Relaxed structures: P63/mmc Zr3Al3C5(0001) on Cmcm CaAg(010)

13 cells of Zr3Al3C5(0001) on 7 of CaAg(010), with [4-510] along [201]; the film is strained by +4.9% and −0.9% in the plane and −0.9% along its normal. The learned potential PET-MAD placed the film on the substrate, for up to three pairs of terminations. DFT then relaxed up to 6 Å on each side of the interface, with the rest of the substrate held and the rest of the film rigid, and the same atoms of each slab alone.

The interface (42 Ag, 39 Al, 65 C, 42 Ca and 39 Zr atoms), relaxed in r2SCAN+rVV10:
227
Lattice="-7.9589 4.6953 0 -3.9794 -14.0859 0 0 0 43.2" pbc="T T F"
Ca -3.978 -12.911 7.593
Ca -7.957 -8.216 7.593
Ca -3.978 -8.216 7.593
Ca -7.957 -3.52 7.593
Ca -3.978 -3.52 7.593
Ca -7.957 1.175 7.593
Ca -3.978 1.175 7.593
Ag -5.971 -10.563 8.367
Ag -9.95 -5.868 8.367
Ag -5.971 -5.868 8.367
Ag -1.992 -5.868 8.367
Ag -5.971 -1.173 8.367
Ag -1.992 -1.172 8.367
Ag -5.971 3.523 8.367
Ag -9.948 -8.217 9.986
Ag -5.969 -8.217 9.986
Ag -9.949 -3.521 9.986
Ag -5.969 -3.521 9.986
Ag -1.99 -3.521 9.986
Ag -5.969 1.174 9.986
Ag -1.99 1.174 9.986
Ca -7.962 -10.565 10.749
Ca -3.983 -10.565 10.749
Ca -7.962 -5.87 10.749
Ca -3.983 -5.87 10.749
Ca -7.962 -1.174 10.749
Ca -3.983 -1.174 10.749
Ca -7.962 3.521 10.749
Ca -9.949 -8.217 13.156
Ca -5.969 -8.217 13.156
Ca -9.949 -3.522 13.156
Ca -5.969 -3.521 13.156
Ca -1.99 -3.521 13.156
Ca -5.969 1.174 13.156
Ca -1.99 1.174 13.156
Ag -7.959 -10.565 13.932
Ag -3.979 -10.565 13.932
Ag -7.959 -5.869 13.932
Ag -3.979 -5.869 13.932
Ag -7.959 -1.174 13.932
Ag -3.979 -1.174 13.932
Ag -7.959 3.522 13.932
Ag -3.979 -12.912 15.581
Ag -7.959 -8.217 15.581
Ag -3.979 -8.217 15.581
Ag -7.959 -3.522 15.581
Ag -3.979 -3.522 15.581
Ag -7.959 1.174 15.581
Ag -3.979 1.174 15.581
Ca -5.969 -10.564 16.356
Ca -9.949 -5.869 16.356
Ca -5.969 -5.869 16.356
Ca -1.99 -5.869 16.356
Ca -5.969 -1.174 16.356
Ca -1.99 -1.174 16.356
Ca -5.969 3.522 16.356
Ca -7.948 1.141 18.741
Ca -3.901 -12.873 18.766
Ca -4.001 -8.259 18.767
Ca -7.924 -8.194 18.752
Ca -7.932 -3.513 18.773
Ca -3.912 -3.477 18.77
Ca -4.002 1.15 18.761
Ag -9.916 -10.565 19.549
Ag -6.096 -10.548 19.531
Ag -9.814 -5.857 19.534
Ag -5.867 -5.856 19.532
Ag -2.064 -5.875 19.541
Ag -5.967 -1.158 19.536
Ag -1.827 -1.167 19.505
Ag -5.909 -12.899 21.066
Ag -5.767 -3.47 21.12
Ag -9.693 -8.188 21.178
Ag -6.051 -8.232 21.202
Ag -10.074 -3.572 21.164
Ag -1.82 -3.512 21.177
Ag -6.215 1.111 21.203
Ca -4.011 -10.62 21.783
Ca -8.089 -1.46 21.922
Ca -3.835 -1.018 21.869
Ca -7.716 -5.613 22.035
Ca -8.1 -10.935 22.106
Ca -3.963 -5.95 22.098
Ca -7.806 3.69 22.069
C -2.482 -7.534 24.015
C -5.808 -6.846 23.98
C -7.082 -3.619 24.043
C -1.49 -1.813 24.011
Al -7.98 1.487 24.028
C -2.806 1.478 24.042
C -6.128 2.204 23.983
C -4.489 -10.166 24.135
C -7.904 -9.479 24.138
C -11.343 -8.711 24.085
Al -4.33 -8.222 24.077
C -9.109 -6.164 24.078
C -3.65 -4.407 24.125
C -4.799 -1.126 24.131
C -8.178 -0.437 24.145
Al -7.658 -7.558 24.178
Al -8.979 -4.168 24.21
Al -1.32 0.184 24.223
Al -4.665 0.842 24.205
Al -9.806 -9.936 24.347
Al -10.956 -6.798 24.347
Al -5.559 -4.87 24.289
Al -3.335 -2.491 24.302
Al -6.35 -10.705 24.359
Al -2.104 -5.621 24.366
Al -6.648 -1.712 24.368
Al -4.521 -10.096 26.123
Al -7.923 -9.408 26.13
Al -11.36 -8.7 26.112
Al -2.487 -7.602 26.079
Al -5.796 -6.894 26.056
Al -9.109 -6.153 26.095
Al -3.672 -4.369 26.13
Al -7.082 -3.641 26.097
Al -1.462 -1.832 26.063
Al -4.822 -1.088 26.125
Al -8.205 -0.344 26.126
Al -2.787 1.425 26.094
Al -6.155 2.144 26.062
C -6.403 -10.731 26.732
C -9.812 -10.004 26.709
C -10.992 -6.762 26.731
C -2.132 -5.672 26.726
C -5.545 -4.947 26.711
C -8.918 -4.206 26.738
C -3.331 -2.429 26.741
C -6.709 -1.707 26.728
C -1.264 0.114 26.733
C -4.625 0.859 26.745
C -4.297 -8.174 26.786
C -7.63 -7.477 26.768
C -7.952 1.567 26.807
Zr -4.848 -12.074 28.334
Zr -8.213 -11.363 28.338
Zr -6.064 -8.821 28.339
Zr -9.438 -8.1 28.33
Zr -3.922 -6.312 28.345
Zr -7.279 -5.59 28.344
Zr -10.648 -4.855 28.342
Zr -1.78 -3.765 28.334
Zr -5.155 -3.046 28.334
Zr -8.521 -2.325 28.334
Zr -2.987 -0.531 28.343
Zr -6.369 0.209 28.342
Zr -7.592 3.44 28.346
C -4.554 -10.144 29.553
C -7.921 -9.421 29.553
C -11.288 -8.699 29.553
C -2.411 -7.616 29.553
C -5.778 -6.893 29.553
C -9.146 -6.171 29.553
C -3.636 -4.365 29.553
C -7.003 -3.643 29.553
C -1.493 -1.837 29.553
C -4.86 -1.114 29.553
C -8.227 -0.392 29.553
C -2.717 1.414 29.553
C -6.084 2.136 29.553
Zr -6.394 -10.744 30.928
Zr -9.761 -10.022 30.928
Zr -4.251 -8.216 30.928
Zr -7.618 -7.493 30.928
Zr -10.986 -6.771 30.928
Zr -2.108 -5.687 30.928
Zr -5.476 -4.965 30.928
Zr -8.843 -4.243 30.928
Zr -3.333 -2.437 30.928
Zr -6.7 -1.714 30.928
Zr -1.19 0.091 30.928
Zr -4.557 0.814 30.928
Zr -7.925 1.536 30.928
C -4.864 -12.071 32.319
C -8.232 -11.348 32.319
C -2.722 -9.543 32.319
C -6.089 -8.82 32.319
C -9.456 -8.098 32.319
C -3.946 -6.292 32.319
C -7.313 -5.57 32.319
C -1.803 -3.764 32.319
C -5.171 -3.041 32.319
C -8.538 -2.319 32.319
C -3.028 -0.513 32.319
C -6.395 0.209 32.319
C -7.619 3.46 32.319
Zr -4.577 -10.133 33.5
Zr -7.944 -9.411 33.5
Zr -11.311 -8.688 33.5
Zr -2.434 -7.605 33.5
Zr -5.801 -6.883 33.5
Zr -9.168 -6.16 33.5
Zr -3.658 -4.354 33.5
Zr -7.025 -3.632 33.5
Zr -1.515 -1.826 33.5
Zr -4.883 -1.104 33.5
Zr -8.25 -0.381 33.5
Zr -2.74 1.425 33.5
Zr -6.107 2.147 33.5
C -6.348 -10.774 35.289
C -9.715 -10.052 35.289
C -4.205 -8.246 35.289
C -7.573 -7.523 35.289
C -10.94 -6.801 35.289
C -2.063 -5.718 35.289
C -5.43 -4.995 35.289
C -8.797 -4.273 35.289
C -3.287 -2.467 35.289
C -6.654 -1.745 35.289
C -1.144 0.061 35.289
C -4.512 0.784 35.289
C -7.879 1.506 35.289
Al -4.841 -12.085 35.694
Al -8.208 -11.362 35.694
Al -6.065 -8.834 35.694
Al -9.432 -8.112 35.694
Al -3.922 -6.306 35.694
Al -7.29 -5.583 35.694
Al -10.657 -4.861 35.694
Al -1.78 -3.778 35.694
Al -5.147 -3.055 35.694
Al -8.514 -2.333 35.694
Al -3.004 -0.527 35.694
Al -6.371 0.195 35.694
Al -7.596 3.446 35.694

The strained slab of P63/mmc Zr3Al3C5(0001) alone (39 Al, 65 C and 39 Zr atoms), relaxed in r2SCAN+rVV10:
143
Lattice="-7.9589 4.6953 0 -3.9794 -14.0859 0 0 0 25.6" pbc="T T F"
Al -6.429 -10.717 6.873
Al -9.797 -9.995 6.873
Al -4.287 -8.19 6.873
Al -7.654 -7.467 6.873
Al -11.021 -6.745 6.873
Al -2.144 -5.661 6.873
Al -5.511 -4.939 6.873
Al -8.878 -4.216 6.873
Al -3.368 -2.411 6.873
Al -6.735 -1.688 6.873
Al -1.226 0.118 6.873
Al -4.593 0.84 6.873
Al -7.96 1.562 6.873
C -4.547 -10.143 7.043
C -7.915 -9.42 7.043
C -11.282 -8.698 7.043
C -2.405 -7.615 7.043
C -5.771 -6.892 7.043
C -9.139 -6.169 7.043
C -3.629 -4.364 7.043
C -6.996 -3.641 7.043
C -1.486 -1.835 7.043
C -4.853 -1.113 7.043
C -8.221 -0.391 7.043
C -2.711 1.416 7.043
C -6.078 2.137 7.043
Al -4.571 -10.128 9.013
Al -7.938 -9.405 9.013
Al -11.305 -8.683 9.013
Al -2.428 -7.6 9.013
Al -5.795 -6.877 9.013
Al -9.162 -6.155 9.013
Al -3.653 -4.349 9.013
Al -7.02 -3.626 9.013
Al -1.51 -1.821 9.013
Al -4.877 -1.098 9.013
Al -8.244 -0.376 9.013
Al -2.734 1.43 9.013
Al -6.101 2.152 9.013
C -6.392 -10.74 9.878
C -9.76 -10.018 9.878
C -4.25 -8.212 9.878
C -7.617 -7.489 9.878
C -10.984 -6.767 9.878
C -2.107 -5.684 9.878
C -5.474 -4.961 9.878
C -8.841 -4.239 9.878
C -3.331 -2.433 9.878
C -6.698 -1.711 9.878
C -1.188 0.095 9.878
C -4.556 0.818 9.878
C -7.923 1.54 9.878
Zr -4.84 -12.088 11.299
Zr -8.208 -11.366 11.299
Zr -6.065 -8.837 11.299
Zr -9.432 -8.115 11.299
Zr -3.922 -6.309 11.299
Zr -7.289 -5.587 11.299
Zr -10.657 -4.864 11.299
Zr -1.779 -3.781 11.299
Zr -5.147 -3.059 11.299
Zr -8.514 -2.336 11.299
Zr -3.004 -0.53 11.299
Zr -6.371 0.192 11.299
Zr -7.595 3.443 11.299
C -4.543 -10.153 12.59
C -7.91 -9.431 12.59
C -11.277 -8.708 12.59
C -2.4 -7.625 12.59
C -5.767 -6.902 12.59
C -9.135 -6.18 12.59
C -3.625 -4.374 12.59
C -6.992 -3.652 12.59
C -1.482 -1.846 12.59
C -4.849 -1.124 12.59
C -8.216 -0.401 12.59
C -2.706 1.405 12.59
C -6.074 2.127 12.59
Zr -6.383 -10.753 13.964
Zr -9.75 -10.031 13.964
Zr -4.24 -8.225 13.964
Zr -7.607 -7.503 13.964
Zr -10.975 -6.78 13.964
Zr -2.098 -5.697 13.964
Zr -5.465 -4.974 13.964
Zr -8.832 -4.252 13.964
Zr -3.322 -2.446 13.964
Zr -6.689 -1.724 13.964
Zr -1.179 0.082 13.964
Zr -4.546 0.804 13.964
Zr -7.914 1.527 13.964
C -4.854 -12.08 15.356
C -8.221 -11.358 15.356
C -2.711 -9.552 15.356
C -6.078 -8.829 15.356
C -9.445 -8.107 15.356
C -3.935 -6.301 15.356
C -7.302 -5.579 15.356
C -1.792 -3.773 15.356
C -5.16 -3.051 15.356
C -8.527 -2.328 15.356
C -3.017 -0.522 15.356
C -6.384 0.2 15.356
C -7.609 3.45 15.356
Zr -4.566 -10.142 16.536
Zr -7.933 -9.42 16.536
Zr -11.3 -8.698 16.536
Zr -2.423 -7.614 16.536
Zr -5.79 -6.892 16.536
Zr -9.157 -6.169 16.536
Zr -3.647 -4.364 16.536
Zr -7.014 -3.641 16.536
Zr -1.505 -1.835 16.536
Zr -4.872 -1.113 16.536
Zr -8.239 -0.391 16.536
Zr -2.729 1.415 16.536
Zr -6.096 2.138 16.536
C -6.337 -10.783 18.326
C -9.704 -10.061 18.326
C -4.194 -8.255 18.326
C -7.562 -7.533 18.326
C -10.929 -6.81 18.326
C -2.052 -5.727 18.326
C -5.419 -5.005 18.326
C -8.786 -4.282 18.326
C -3.276 -2.476 18.326
C -6.643 -1.754 18.326
C -1.133 0.052 18.326
C -4.501 0.774 18.326
C -7.868 1.497 18.326
Al -4.83 -12.094 18.731
Al -8.197 -11.372 18.731
Al -6.054 -8.843 18.731
Al -9.421 -8.121 18.731
Al -3.912 -6.315 18.731
Al -7.279 -5.593 18.731
Al -10.646 -4.87 18.731
Al -1.769 -3.787 18.731
Al -5.136 -3.064 18.731
Al -8.503 -2.342 18.731
Al -2.993 -0.536 18.731
Al -6.36 0.186 18.731
Al -7.585 3.437 18.731

The interface (42 Ag, 39 Al, 65 C, 42 Ca and 39 Zr atoms), relaxed in r2SCAN+rVV10:
227
Lattice="-7.9589 4.6953 0 -3.9794 -14.0859 0 0 0 43.2" pbc="T T F"
Ca -3.978 -12.911 7.41
Ca -7.957 -8.216 7.41
Ca -3.978 -8.216 7.41
Ca -7.957 -3.52 7.41
Ca -3.978 -3.52 7.41
Ca -7.957 1.175 7.41
Ca -3.978 1.175 7.41
Ag -5.971 -10.563 8.184
Ag -9.95 -5.868 8.184
Ag -5.971 -5.868 8.184
Ag -1.992 -5.868 8.184
Ag -5.971 -1.173 8.184
Ag -1.992 -1.172 8.184
Ag -5.971 3.523 8.184
Ag -9.948 -8.217 9.803
Ag -5.969 -8.217 9.803
Ag -9.949 -3.521 9.803
Ag -5.969 -3.521 9.803
Ag -1.99 -3.521 9.803
Ag -5.969 1.174 9.803
Ag -1.99 1.174 9.803
Ca -7.962 -10.565 10.566
Ca -3.983 -10.565 10.566
Ca -7.962 -5.87 10.566
Ca -3.983 -5.87 10.566
Ca -7.962 -1.174 10.566
Ca -3.983 -1.174 10.566
Ca -7.962 3.521 10.566
Ca -9.949 -8.217 12.973
Ca -5.969 -8.217 12.973
Ca -9.949 -3.522 12.973
Ca -5.969 -3.521 12.973
Ca -1.99 -3.521 12.973
Ca -5.969 1.174 12.973
Ca -1.99 1.174 12.973
Ag -7.959 -10.565 13.749
Ag -3.979 -10.565 13.749
Ag -7.959 -5.869 13.749
Ag -3.979 -5.869 13.749
Ag -7.959 -1.174 13.749
Ag -3.979 -1.174 13.749
Ag -7.959 3.522 13.749
Ag -3.979 -12.912 15.397
Ag -7.959 -8.217 15.397
Ag -3.979 -8.217 15.397
Ag -7.959 -3.522 15.397
Ag -3.979 -3.522 15.397
Ag -7.959 1.174 15.397
Ag -3.979 1.174 15.397
Ca -5.969 -10.564 16.173
Ca -9.949 -5.869 16.173
Ca -5.969 -5.869 16.173
Ca -1.99 -5.869 16.173
Ca -5.969 -1.174 16.173
Ca -1.99 -1.174 16.173
Ca -5.969 3.522 16.173
Ca -3.997 -8.252 18.547
Ca -7.885 -3.437 18.533
Ca -3.92 1.202 18.529
Ca -8.006 1.079 18.641
Ca -3.911 -12.83 18.701
Ca -7.988 -8.299 18.793
Ca -3.975 -3.5 18.796
Ag -6.025 -5.895 19.146
Ag -9.765 -5.791 19.225
Ag -1.878 -1.147 19.162
Ag -6.089 3.437 19.224
Ag -2.073 -5.858 19.326
Ag -5.856 -1.111 19.348
Ag -5.954 -10.543 19.448
Ag -9.981 -3.425 21.083
Ag -6.211 1.022 21.308
Ag -5.655 -12.658 21.512
Ca -8.181 -10.944 21.52
Ca -3.691 -10.406 21.499
Ca -4.231 -6.124 21.532
Ca -7.815 -5.647 21.527
Ca -7.91 -1.428 21.499
Ca -3.684 -0.848 21.499
Ca -8.019 3.49 21.539
Ag -6.328 -8.499 21.666
Ag -9.756 -8.14 21.682
Ag -2.189 -3.646 21.693
Ag -5.546 -3.295 21.686
Al -3.853 -13.245 23.824
Al -2.837 -7.638 23.787
Al -7.478 -3.565 23.849
Al -6.544 2.128 23.838
Al -5.227 -10.029 23.939
Al -8.469 -9.231 23.904
Al -6.263 -6.89 23.875
Al -9.684 -6.169 23.882
Al -4.146 -4.203 23.868
Al -2.005 -1.839 23.876
Al -5.474 -1.061 23.887
Al -8.854 -0.205 23.949
Al -3.175 1.431 23.853
C -4.398 -6.227 24.444
C -8.097 3.525 24.448
C -8.692 -11.261 24.479
C -3.271 -9.521 24.536
C -7.815 -5.518 24.481
C -3.562 -0.488 24.502
C -9.021 -2.226 24.557
C -5.389 -11.986 24.686
C -6.638 -8.728 24.746
C -9.993 -8.025 24.726
C -5.692 -2.968 24.717
C -6.946 0.273 24.668
C -2.348 -3.673 24.754
Zr -3.589 -11.372 26.132
Zr -6.963 -10.653 26.148
Zr -10.334 -9.905 26.125
Zr -4.813 -8.116 26.149
Zr -2.681 -5.59 26.137
Zr -6.043 -4.844 26.135
Zr -9.404 -4.145 26.13
Zr -3.89 -2.343 26.144
Zr -7.265 -1.617 26.136
Zr -1.752 0.203 26.136
Zr -5.129 0.907 26.143
Zr -8.169 -7.401 26.158
Zr -8.477 1.634 26.161
C -3.885 -13.309 27.389
C -5.11 -10.043 27.407
C -8.488 -9.33 27.405
C -2.951 -7.534 27.378
C -6.317 -6.795 27.398
C -9.695 -6.063 27.4
C -4.196 -4.278 27.398
C -7.559 -3.562 27.387
C -2.037 -1.732 27.404
C -5.414 -1.008 27.404
C -8.79 -0.297 27.407
C -3.27 1.493 27.388
C -6.623 2.228 27.387
Zr -5.413 -11.971 28.769
Zr -8.785 -11.247 28.762
Zr -3.271 -9.447 28.764
Zr -6.637 -8.725 28.775
Zr -10.007 -8.001 28.77
Zr -4.499 -6.191 28.763
Zr -7.864 -5.472 28.766
Zr -2.354 -3.669 28.773
Zr -5.72 -2.942 28.77
Zr -9.087 -2.22 28.763
Zr -3.578 -0.416 28.765
Zr -6.945 0.304 28.773
Zr -8.171 3.56 28.764
C -3.593 -11.359 30.153
C -6.96 -10.637 30.153
C -10.327 -9.914 30.153
C -4.817 -8.108 30.153
C -8.184 -7.386 30.153
C -2.674 -5.58 30.153
C -6.042 -4.858 30.153
C -9.409 -4.135 30.153
C -3.899 -2.329 30.153
C -7.266 -1.607 30.153
C -1.756 0.199 30.153
C -5.123 0.921 30.153
C -8.491 1.643 30.153
Zr -3.881 -13.296 31.386
Zr -5.105 -10.045 31.386
Zr -8.473 -9.323 31.386
Zr -2.963 -7.517 31.386
Zr -6.33 -6.794 31.386
Zr -9.697 -6.072 31.386
Zr -4.187 -4.266 31.386
Zr -7.554 -3.544 31.386
Zr -2.044 -1.738 31.386
Zr -5.412 -1.016 31.386
Zr -8.779 -0.293 31.386
Zr -3.269 1.513 31.386
Zr -6.636 2.235 31.386
C -5.44 -11.951 32.813
C -8.808 -11.229 32.813
C -3.298 -9.423 32.813
C -6.665 -8.701 32.813
C -10.032 -7.978 32.813
C -4.522 -6.172 32.813
C -7.889 -5.45 32.813
C -2.379 -3.644 32.813
C -5.747 -2.922 32.813
C -9.114 -2.199 32.813
C -3.604 -0.394 32.813
C -6.971 0.329 32.813
C -8.195 3.579 32.813
Al -3.605 -11.347 33.671
Al -6.973 -10.624 33.671
Al -10.34 -9.902 33.671
Al -4.83 -8.096 33.671
Al -8.197 -7.374 33.671
Al -2.687 -5.568 33.671
Al -6.054 -4.846 33.671
Al -9.421 -4.123 33.671
Al -3.911 -2.317 33.671
Al -7.279 -1.595 33.671
Al -1.769 0.211 33.671
Al -5.136 0.933 33.671
Al -8.503 1.656 33.671
C -3.596 -11.357 35.638
C -6.963 -10.635 35.638
C -10.331 -9.912 35.638
C -4.821 -8.106 35.638
C -8.188 -7.384 35.638
C -2.678 -5.578 35.638
C -6.045 -4.856 35.638
C -9.412 -4.133 35.638
C -3.902 -2.328 35.638
C -7.269 -1.605 35.638
C -1.759 0.201 35.638
C -5.127 0.923 35.638
C -8.494 1.645 35.638
Al -5.471 -11.937 35.81
Al -8.838 -11.214 35.81
Al -3.328 -9.409 35.81
Al -6.695 -8.686 35.81
Al -10.062 -7.964 35.81
Al -4.552 -6.158 35.81
Al -7.92 -5.436 35.81
Al -2.41 -3.63 35.81
Al -5.777 -2.907 35.81
Al -9.144 -2.185 35.81
Al -3.634 -0.379 35.81
Al -7.001 0.343 35.81
Al -8.226 3.594 35.81

The strained slab of P63/mmc Zr3Al3C5(0001) alone (39 Al, 65 C and 39 Zr atoms), relaxed in r2SCAN+rVV10:
143
Lattice="-7.9589 4.6953 0 -3.9794 -14.0859 0 0 0 25.6" pbc="T T F"
Al -3.834 -13.339 6.879
Al -5.058 -10.089 6.879
Al -8.425 -9.366 6.879
Al -2.915 -7.56 6.879
Al -6.283 -6.838 6.879
Al -9.65 -6.116 6.879
Al -4.139 -4.31 6.88
Al -7.507 -3.588 6.879
Al -1.997 -1.781 6.879
Al -5.364 -1.059 6.879
Al -8.732 -0.337 6.879
Al -3.222 1.469 6.879
Al -6.589 2.191 6.88
C -5.345 -12.026 7.343
C -3.203 -9.497 7.344
C -6.569 -8.774 7.343
C -9.937 -8.053 7.343
C -4.428 -6.247 7.343
C -7.795 -5.524 7.344
C -2.284 -3.718 7.343
C -5.651 -2.996 7.344
C -9.018 -2.274 7.343
C -3.509 -0.467 7.343
C -6.876 0.255 7.343
C -4.733 2.783 7.343
C -8.1 3.505 7.344
Zr -3.58 -11.379 9.093
Zr -6.947 -10.657 9.093
Zr -10.315 -9.935 9.093
Zr -4.804 -8.129 9.093
Zr -8.172 -7.406 9.093
Zr -2.662 -5.601 9.093
Zr -6.029 -4.878 9.093
Zr -9.396 -4.156 9.093
Zr -3.886 -2.35 9.093
Zr -7.253 -1.628 9.093
Zr -1.743 0.178 9.093
Zr -5.11 0.9 9.093
Zr -8.478 1.623 9.093
C -3.866 -13.316 10.275
C -5.09 -10.066 10.275
C -8.457 -9.344 10.275
C -2.948 -7.537 10.275
C -6.315 -6.815 10.275
C -9.682 -6.093 10.275
C -4.172 -4.287 10.275
C -7.539 -3.565 10.275
C -2.029 -1.759 10.275
C -5.397 -1.036 10.275
C -8.764 -0.314 10.275
C -3.254 1.492 10.275
C -6.621 2.214 10.275
Zr -5.4 -11.989 11.668
Zr -3.257 -9.46 11.668
Zr -6.625 -8.738 11.668
Zr -9.992 -8.015 11.668
Zr -4.482 -6.209 11.668
Zr -7.849 -5.487 11.668
Zr -2.339 -3.681 11.668
Zr -5.706 -2.959 11.668
Zr -9.073 -2.237 11.668
Zr -3.564 -0.431 11.668
Zr -6.931 0.292 11.668
Zr -4.788 2.82 11.668
Zr -8.155 3.542 11.668
C -3.571 -11.377 13.047
C -6.938 -10.654 13.047
C -10.305 -9.932 13.047
C -4.795 -8.126 13.047
C -8.162 -7.404 13.047
C -2.652 -5.598 13.047
C -6.02 -4.875 13.047
C -9.387 -4.153 13.047
C -3.877 -2.347 13.047
C -7.244 -1.625 13.047
C -1.734 0.181 13.047
C -5.101 0.903 13.047
C -8.468 1.626 13.047
Zr -3.859 -13.313 14.28
Zr -5.083 -10.063 14.28
Zr -8.451 -9.34 14.28
Zr -2.941 -7.534 14.28
Zr -6.308 -6.812 14.28
Zr -9.675 -6.09 14.28
Zr -4.165 -4.284 14.28
Zr -7.532 -3.562 14.28
Zr -2.022 -1.756 14.28
Zr -5.389 -1.033 14.28
Zr -8.757 -0.311 14.28
Zr -3.247 1.495 14.28
Zr -6.614 2.217 14.28
C -5.418 -11.969 15.707
C -8.786 -11.247 15.707
C -3.276 -9.441 15.707
C -6.643 -8.718 15.707
C -10.01 -7.996 15.707
C -4.5 -6.19 15.707
C -7.867 -5.468 15.707
C -2.357 -3.662 15.707
C -5.724 -2.94 15.707
C -9.092 -2.217 15.707
C -3.582 -0.411 15.707
C -6.949 0.311 15.707
C -8.173 3.562 15.707
Al -3.583 -11.364 16.565
Al -6.95 -10.642 16.565
Al -10.318 -9.92 16.565
Al -4.808 -8.114 16.565
Al -8.175 -7.391 16.565
Al -2.665 -5.586 16.565
Al -6.032 -4.863 16.565
Al -9.399 -4.141 16.565
Al -3.889 -2.335 16.565
Al -7.257 -1.613 16.565
Al -1.746 0.193 16.565
Al -5.114 0.916 16.565
Al -8.481 1.638 16.565
C -3.574 -11.375 18.532
C -6.941 -10.652 18.532
C -10.308 -9.93 18.532
C -4.798 -8.124 18.532
C -8.166 -7.402 18.532
C -2.656 -5.596 18.532
C -6.023 -4.873 18.532
C -9.39 -4.151 18.532
C -3.88 -2.345 18.532
C -7.247 -1.623 18.532
C -1.737 0.183 18.532
C -5.104 0.905 18.532
C -8.472 1.628 18.532
Al -5.449 -11.954 18.704
Al -3.306 -9.426 18.704
Al -6.673 -8.704 18.704
Al -10.04 -7.982 18.704
Al -4.53 -6.176 18.704
Al -7.897 -5.453 18.704
Al -2.387 -3.647 18.704
Al -5.755 -2.925 18.704
Al -9.122 -2.203 18.704
Al -3.612 -0.397 18.704
Al -6.979 0.326 18.704
Al -4.836 2.854 18.704
Al -8.204 3.576 18.704
